Relaxed structures: In0.5625Ga0.4375As0.0625Sb0.9375/In0.25Al0.75As0.5Sb0.5 on In0.125Al0.875Sb(001)

Each layer is strained to the substrate's lattice, and an alloy is one quasirandom cell.

A superlattice of the two layers (Al18As11Ga10In20Sb37), relaxed in r2SCAN:
96
Lattice="8.7823 0 0 0 8.7823 0 0 0 36.632" pbc="T T T"
In 8.734 4.445 0.785
Ga 4.411 4.532 0.779
Ga 4.399 8.678 0.812
In 8.75 8.746 0.928
Sb 2.276 4.451 2.308
Sb 6.477 4.492 2.412
Sb 2.317 8.751 2.408
Sb 6.441 8.696 2.51
In 2.274 2.245 3.998
In 6.5 2.251 4.078
Ga 6.51 6.542 4.053
In 2.223 6.563 4.099
Sb 0.025 2.231 5.645
Sb 8.655 6.565 5.584
Sb 4.473 6.474 5.727
Sb 4.352 2.34 5.84
In 4.421 8.763 7.291
In 8.732 8.765 7.28
In 0.061 4.425 7.376
Ga 4.33 4.448 7.417
As 2.298 4.5 8.845
Sb 2.194 8.679 8.918
Sb 6.569 0.008 9.038
Sb 6.49 4.392 8.951
In 2.251 2.308 10.373
Ga 2.257 6.471 10.362
Ga 6.534 2.225 10.475
Ga 6.551 6.562 10.468
Sb 0.037 6.514 11.814
Sb 8.705 2.242 11.922
Sb 4.378 6.562 11.999
Sb 4.471 2.202 12.102
Ga 4.411 8.743 13.548
In 8.772 8.732 13.49
Ga 4.421 4.412 13.563
In 8.757 4.419 13.63
Sb 2.277 0.01 15.076
Sb 2.316 4.363 15.127
Sb 6.469 4.488 15.21
Sb 6.514 8.662 15.16
In 2.251 2.165 16.835
In 6.547 2.177 16.765
In 2.254 6.598 16.764
Ga 6.515 6.582 16.797
Sb 8.698 6.506 18.285
Sb 8.765 2.246 18.452
Sb 4.466 6.602 18.459
Sb 4.429 2.146 18.564
Al 4.403 4.4 19.948
Al 8.779 4.436 19.939
In 8.707 8.702 20.008
Al 4.491 8.737 20.053
Sb 6.584 4.477 21.443
Sb 2.209 4.417 21.477
As 6.495 8.656 21.473
Sb 2.286 8.755 21.557
In 6.572 2.078 22.918
Al 2.208 2.209 23.009
Al 6.477 6.685 22.95
Al 2.315 6.572 23.064
As 4.433 6.611 24.399
Sb 8.753 6.613 24.389
Sb 0.048 2.157 24.561
Sb 4.342 2.175 24.58
Al 4.503 4.56 25.813
Al 8.658 4.445 25.919
Al 4.394 8.61 25.911
Al 0.01 8.707 26.018
Sb 2.229 4.509 27.228
As 6.541 4.529 27.227
As 2.232 8.621 27.239
As 6.562 8.644 27.227
In 6.486 2.195 28.567
Al 6.567 6.59 28.65
In 2.32 2.082 28.656
Al 2.219 6.677 28.749
As 8.766 6.549 29.946
As 4.414 6.62 30.01
As 4.436 2.164 30.212
Sb 8.764 2.256 30.17
Al 4.386 4.444 31.323
Al 4.488 8.727 31.421
Al 0.018 4.59 31.456
In 8.682 8.62 31.601
Sb 2.257 4.464 32.939
Sb 6.536 4.546 32.858
As 6.409 8.64 32.952
Sb 2.346 8.753 33.002
In 6.52 2.132 34.297
Al 2.254 2.222 34.421
Al 2.371 6.603 34.547
Al 6.393 6.683 34.451
Sb 8.748 6.649 35.744
Sb 0.041 2.159 35.854
As 4.411 6.611 35.991
Sb 4.35 2.21 36.052
